Relaxed surfaces of Hf4BN2 (R-3m)

Miller indices refer to the conventional cell with roughly a = 3.2 Å, c = 65.7 Å. A slab's termination, or an adsorbate's site, needn't be the most stable one. Unless it was free, the lattice is the bulk crystal's, which may come from another functional.

A (1 0 -1 25) slab (12 B, 48 Hf and 24 N atoms), relaxed in r2SCAN:
84
Lattice="3.2047 0 0 -1.6023 31.6359 0 0 0 25.1597" pbc="T T F"
Hf 1.602 8.064 7.522
Hf 1.602 15.718 7.626
Hf 1.602 23.321 7.704
Hf 1.602 0.409 7.774
B 0 29.446 7.766
N 1.602 2.549 7.944
N 1.602 10.145 7.894
N 1.602 17.778 8.035
Hf 1.602 4.608 8.117
Hf 1.602 12.294 8.109
N 1.602 25.371 8.092
Hf 1.602 19.924 8.232
B 1.602 30.129 8.196
Hf 1.602 27.651 8.293
Hf 0 9.949 9.327
Hf 0 2.317 9.504
Hf 0 17.586 9.466
Hf 0 25.23 9.496
B 1.602 31.489 9.53
N 0 4.61 9.586
N 0 12.196 9.592
N 0 19.825 9.719
Hf 0 6.847 9.864
Hf 0 14.451 9.94
N 0 27.4 9.879
Hf 0 22.081 10.038
B 1.602 0.482 10.204
Hf 0 29.659 10.202
Hf 1.602 12.01 11.207
Hf 1.602 4.375 11.282
Hf 1.602 19.643 11.347
B 1.602 1.899 11.357
N 1.602 6.643 11.458
Hf 1.602 27.231 11.451
N 1.602 14.205 11.563
N 1.602 21.85 11.655
Hf 1.602 8.836 11.811
N 1.602 29.4 11.835
Hf 1.602 16.427 11.942
B 0 2.527 12.013
Hf 1.602 24.068 12.041
Hf 0 0.046 12.072
B 0 3.935 13.146
Hf 0 6.415 13.088
Hf 0 14.03 13.118
Hf 0 21.67 13.218
N 0 8.697 13.325
Hf 0 29.262 13.349
N 0 16.247 13.505
N 0 23.892 13.596
Hf 0 10.866 13.709
N 0 31.455 13.702
B 1.602 4.562 13.803
Hf 0 18.455 13.813
Hf 1.602 2.086 13.878
Hf 0 26.088 13.952
B 1.602 5.979 14.956
Hf 1.602 8.438 14.958
Hf 1.602 16.016 15.122
Hf 1.602 23.646 15.219
N 1.602 10.697 15.281
Hf 1.602 31.25 15.296
N 1.602 18.272 15.441
N 0 1.852 15.574
B 0 6.608 15.63
N 1.602 25.901 15.568
Hf 0 4.144 15.656
Hf 1.602 12.868 15.664
Hf 1.602 20.511 15.694
Hf 1.602 28.148 15.833
Hf 0 10.447 16.866
Hf 0 18.173 16.928
Hf 1.602 1.853 17.043
B 0 7.968 16.964
N 0 12.726 17.068
N 0 20.319 17.125
Hf 0 25.804 17.051
N 1.602 3.913 17.216
N 0 27.952 17.265
Hf 1.602 6.053 17.386
B 1.602 8.651 17.394
Hf 0 14.776 17.456
Hf 0 22.379 17.533
Hf 0 30.033 17.637

A (1 0 -1 28) slab (12 B, 48 Hf and 24 N atoms), relaxed in r2SCAN:
84
Lattice="3.2047 0 0 0 33.7181 0 0 0 25.6225" pbc="T T F"
Hf 0 4.461 7.475
N 0 6.565 7.696
Hf 0 8.658 7.778
Hf 0 30.592 8.193
N 0 32.739 8.226
Hf 0 1.086 8.266
B 0 28.001 8.358
Hf 1.602 21.925 8.673
B 1.602 28.711 8.743
Hf 1.602 14.43 8.919
N 1.602 23.985 8.955
Hf 1.602 26.243 9.008
Hf 1.602 6.473 9.163
N 1.602 8.734 9.277
N 1.602 16.485 9.255
Hf 1.602 18.622 9.355
Hf 1.602 11.024 9.484
N 1.602 1.177 9.735
Hf 1.602 32.609 9.797
Hf 1.602 3.419 9.881
B 1.602 30.153 9.981
Hf 0 23.912 10.379
N 0 26.103 10.607
B 0 30.825 10.611
Hf 0 16.342 10.712
N 0 18.591 10.845
Hf 0 28.372 10.774
Hf 0 8.676 10.852
N 0 10.919 11.025
Hf 0 20.851 11.098
Hf 0 13.201 11.272
Hf 0 1.054 11.446
N 0 3.323 11.481
Hf 0 5.523 11.696
B 0 32.312 11.672
Hf 1.602 26.025 12.191
B 1.602 32.98 12.29
N 1.602 28.219 12.416
Hf 1.602 18.49 12.467
Hf 1.602 30.514 12.501
Hf 1.602 10.813 12.628
N 1.602 20.69 12.727
N 1.602 13.028 12.896
Hf 1.602 22.905 12.995
Hf 1.602 3.204 13.122
N 1.602 5.499 13.206
Hf 1.602 15.228 13.155
B 1.602 0.738 13.333
Hf 1.602 7.693 13.431
Hf 0 28.195 13.927
B 0 1.406 13.95
N 0 30.395 14.141
Hf 0 32.664 14.177
Hf 0 20.517 14.351
Hf 0 12.867 14.524
N 0 22.799 14.598
Hf 0 5.346 14.848
N 0 15.127 14.778
Hf 0 25.042 14.77
Hf 0 17.376 14.911
B 0 2.893 15.011
N 0 7.615 15.015
Hf 0 9.807 15.244
B 1.602 3.565 15.641
Hf 1.602 30.299 15.741
Hf 1.602 1.109 15.825
N 1.602 32.541 15.887
Hf 1.602 22.694 16.139
Hf 1.602 15.096 16.267
N 1.602 24.984 16.346
N 1.602 17.233 16.368
Hf 1.602 27.245 16.46
Hf 1.602 7.475 16.614
N 1.602 9.733 16.668
Hf 1.602 19.288 16.704
B 1.602 5.007 16.88
Hf 1.602 11.793 16.95
B 0 5.717 17.264
N 0 0.979 17.396
Hf 0 3.126 17.43
Hf 0 32.632 17.357
Hf 0 25.06 17.845
N 0 27.153 17.927
Hf 0 29.257 18.147

A (0 2 -2 13) slab (16 B, 64 Hf and 32 N atoms), relaxed in r2SCAN:
112
Lattice="3.2047 0 0 1.6023 44.8149 0 0 0 27.9483" pbc="T T F"
Hf 1.602 15.931 7.797
N 3.205 14.36 8.025
Hf 1.602 13.013 8.643
Hf 3.205 10.148 8.902
Hf 1.602 26.994 8.874
B 3.205 17.183 9.015
Hf 3.205 37.987 9.021
N 3.205 25.633 9.186
N 1.602 8.704 9.29
N 1.602 36.416 9.251
B 1.602 17.042 9.842
Hf 3.205 7.262 9.914
Hf 1.602 24.229 9.907
Hf 3.205 35.075 9.875
Hf 1.602 4.44 10.147
Hf 3.205 21.434 10.169
Hf 1.602 32.206 10.155
B 1.602 39.241 10.236
Hf 3.205 15.137 10.311
N 3.205 2.994 10.543
N 1.602 20.073 10.619
N 3.205 30.802 10.584
N 1.602 13.575 10.766
Hf 3.205 18.498 11.127
Hf 1.602 29.273 11.101
B 3.205 39.104 11.064
Hf 1.602 1.555 11.162
Hf 3.205 12.111 11.261
Hf 3.205 26.481 11.426
Hf 1.602 43.519 11.41
Hf 1.602 9.447 11.511
Hf 1.602 37.196 11.535
B 1.602 16.607 11.623
N 3.205 42.15 11.84
N 3.205 7.926 12.014
N 1.602 24.967 12.01
N 3.205 35.63 11.993
Hf 1.602 40.567 12.343
Hf 1.602 6.434 12.524
B 3.205 16.28 12.472
Hf 3.205 23.468 12.519
Hf 1.602 34.161 12.498
Hf 3.205 3.735 12.761
Hf 1.602 20.746 12.788
Hf 3.205 31.477 12.759
B 3.205 38.67 12.843
Hf 1.602 14.397 12.916
N 1.602 29.947 13.246
N 1.602 2.213 13.262
N 3.205 19.282 13.3
N 3.205 12.846 13.423
B 1.602 38.342 13.693
Hf 3.205 0.705 13.767
Hf 1.602 17.73 13.813
Hf 3.205 28.49 13.818
Hf 1.602 11.382 13.925
Hf 3.205 42.807 14.023
Hf 1.602 25.699 14.13
Hf 3.205 36.459 14.135
Hf 3.205 8.669 14.181
B 3.205 15.846 14.255
N 1.602 41.342 14.526
N 1.602 34.907 14.648
N 1.602 7.161 14.686
N 3.205 24.242 14.702
Hf 3.205 39.791 15.032
B 1.602 15.518 15.105
Hf 3.205 5.639 15.187
Hf 1.602 22.712 15.189
Hf 3.205 33.442 15.161
Hf 1.602 2.94 15.424
Hf 1.602 30.721 15.43
Hf 3.205 20.027 15.45
B 1.602 37.908 15.476
Hf 3.205 13.622 15.605
N 3.205 1.448 15.934
N 3.205 29.221 15.938
N 1.602 18.558 15.956
N 1.602 12.038 16.108
B 3.205 37.581 16.325
Hf 3.205 16.992 16.413
Hf 3.205 44.741 16.437
Hf 3.205 10.669 16.538
Hf 1.602 27.708 16.523
Hf 1.602 42.078 16.687
Hf 1.602 7.818 16.787
Hf 3.205 24.915 16.847
Hf 1.602 35.691 16.821
B 1.602 15.085 16.885
N 3.205 40.614 17.182
N 3.205 34.116 17.329
N 3.205 6.38 17.406
N 1.602 23.387 17.365
Hf 1.602 39.052 17.637
B 3.205 14.948 17.712
Hf 1.602 4.934 17.801
Hf 3.205 21.982 17.794
Hf 1.602 32.754 17.779
Hf 3.205 2.112 18.034
Hf 3.205 29.96 18.041
Hf 1.602 19.114 18.074
B 3.205 37.147 18.107
N 1.602 0.669 18.658
N 3.205 17.773 18.697
N 1.602 28.556 18.763
Hf 1.602 16.202 18.927
B 1.602 37.006 18.934
Hf 1.602 44.041 19.046
Hf 3.205 27.194 19.074
Hf 3.205 41.175 19.305
N 1.602 39.828 19.924
Hf 3.205 38.258 20.151
